Relaxed crystal structures

MgV2Se4 (P-3m1), relaxed in r2SCAN+rVV10:
{"group": "P-3m1", "cell": {"a": 3.717, "c": 12.131}, "sites": [["Mg", "1a", 0, 0, 0], ["V", "2c", 0, 0, 0.2709], ["Se", "2d", "1/3", "2/3", 0.1333], ["Se", "2d", "1/3", "2/3", 0.6262]]}

MgV2Se4 (C2/m), relaxed in r2SCAN+rVV10:
{"group": "I2/m", "cell": {"a": 6.208, "b": 3.682, "c": 12.421, "beta": 92.77}, "sites": [["Mg", "2a", 0, 0, 0], ["V", "4i", 0.96, 0, 0.2556], ["Se", "4i", 0.3444, 0, 0.3567], ["Se", "4i", 0.3467, 0, 0.8788]]}

MgV2Se4 (C2/m), relaxed in r2SCAN+rVV10:
{"group": "C2/m", "cell": {"a": 12.601, "b": 3.682, "c": 6.215, "beta": 96.23}, "sites": [["Mg", "2a", 0, 0, 0], ["V", "4i", 0.2482, 0, 0.713], ["Se", "4i", 0.1254, 0, 0.3836], ["Se", "4i", 0.6411, 0, 0.8993]]}

MgV2Se4 (I-4m2), relaxed in r2SCAN+rVV10:
{"group": "I-4m2", "cell": {"a": 7.713, "c": 10.284}, "sites": [["Mg", "2a", 0, 0, 0], ["Mg", "2c", 0, 0.5, 0.25], ["V", "8i", 0.2482, 0, 0.3886], ["Se", "8i", 0.2194, 0, 0.6295], ["Se", "8i", 0.2792, 0, 0.1321]]}

MgV2Se4 (P21/m), relaxed in r2SCAN+rVV10:
{"group": "P2_1/m", "cell": {"a": 6.442, "b": 3.713, "c": 11.757, "beta": 91.92}, "sites": [["Mg", "2e", 0.2264, 0.25, 0.5199], ["V", "2e", 0.2451, 0.25, 0.2521], ["V", "2e", 0.2883, 0.25, 0.9908], ["Se", "2e", 0.9056, 0.25, 0.8913], ["Se", "2e", 0.5834, 0.25, 0.1338], ["Se", "2e", 0.5944, 0.25, 0.627], ["Se", "2e", 0.9238, 0.25, 0.3551]]}

MgV2Se4 (C2/c), relaxed in r2SCAN+rVV10:
{"group": "C2/c", "cell": {"a": 12.471, "b": 7.254, "c": 6.371, "beta": 89.92}, "sites": [["Mg", "4e", 0, 0.1292, 0.25], ["V", "8f", 0.2555, 0.136, 0.2248], ["Se", "8f", 0.1347, 0.8783, 0.0759], ["Se", "8f", 0.1304, 0.3861, 0.0915]]}

MgV2Se4 (P2/c), relaxed in r2SCAN+rVV10:
{"group": "P2/c", "cell": {"a": 12.494, "b": 7.187, "c": 6.393, "beta": 90.11}, "sites": [["Mg", "2e", 0, 0.1173, 0.25], ["Mg", "2f", 0.5, 0.6427, 0.25], ["V", "4g", 0.2433, 0.3803, 0.7333], ["V", "4g", 0.2521, 0.1559, 0.2864], ["Se", "4g", 0.1228, 0.3899, 0.4216], ["Se", "4g", 0.1385, 0.1214, 0.9296], ["Se", "4g", 0.3612, 0.1129, 0.6054], ["Se", "4g", 0.3687, 0.3794, 0.0797]]}

MgV2Se4 (Pmc21), relaxed in r2SCAN+rVV10:
{"group": "Pmc2_1", "cell": {"a": 3.711, "b": 6.182, "c": 12.37}, "sites": [["Mg", "2a", 0, 0.283, 0.505], ["V", "2a", 0, 0.2354, 0.0198], ["V", "2b", 0.5, 0.2326, 0.2479], ["Se", "2a", 0, 0.4777, 0.1814], ["Se", "2b", 0.5, 0.5422, 0.4212], ["Se", "2a", 0, 0.0238, 0.3426], ["Se", "2b", 0.5, -0.0133, 0.095]]}

MgV2Se4 (C2/m), relaxed in r2SCAN+rVV10:
{"group": "C2/m", "cell": {"a": 13.616, "b": 3.682, "c": 6.208, "beta": 114.32}, "sites": [["Mg", "2a", 0, 0, 0], ["V", "4i", 0.2556, 0, 0.2956], ["Se", "4i", 0.1212, 0, 0.4679], ["Se", "4i", 0.3567, 0, 0.0122]]}

MgV2Se4 (Cm), relaxed in r2SCAN+rVV10:
{"group": "Im", "cell": {"a": 6.543, "b": 3.696, "c": 11.677, "beta": 91.72}, "sites": [["V", "2a", 0, 0, 0], ["V", "2a", 0.9773, 0, 0.266], ["Mg", "2a", 0.0177, 0, 0.7302], ["Se", "2a", 0.3407, 0, 0.3682], ["Se", "2a", 0.6523, 0, 0.6309], ["Se", "2a", 0.3373, 0, 0.8841], ["Se", "2a", 0.6904, 0, 0.1138]]}

MgV2Se4 (C2/m), relaxed in HSE06+D3:
{"group": "I2/m", "cell": {"a": 6.141, "b": 3.646, "c": 12.165, "beta": 92.76}, "sites": [["Mg", "2a", 0, 0, 0], ["V", "4i", 0.9657, 0, 0.2572], ["Se", "4i", 0.3432, 0, 0.3583], ["Se", "4i", 0.3465, 0, 0.8805]]}

MgV2Se4 (C2/c), relaxed in HSE06+D3:
{"group": "C2/c", "cell": {"a": 12.286, "b": 7.231, "c": 6.263, "beta": 89.58}, "sites": [["Mg", "4e", 0, 0.13, 0.25], ["V", "8f", 0.2541, 0.1292, 0.2352], ["Se", "8f", 0.1321, 0.8743, 0.0801], ["Se", "8f", 0.1299, 0.382, 0.0902]]}
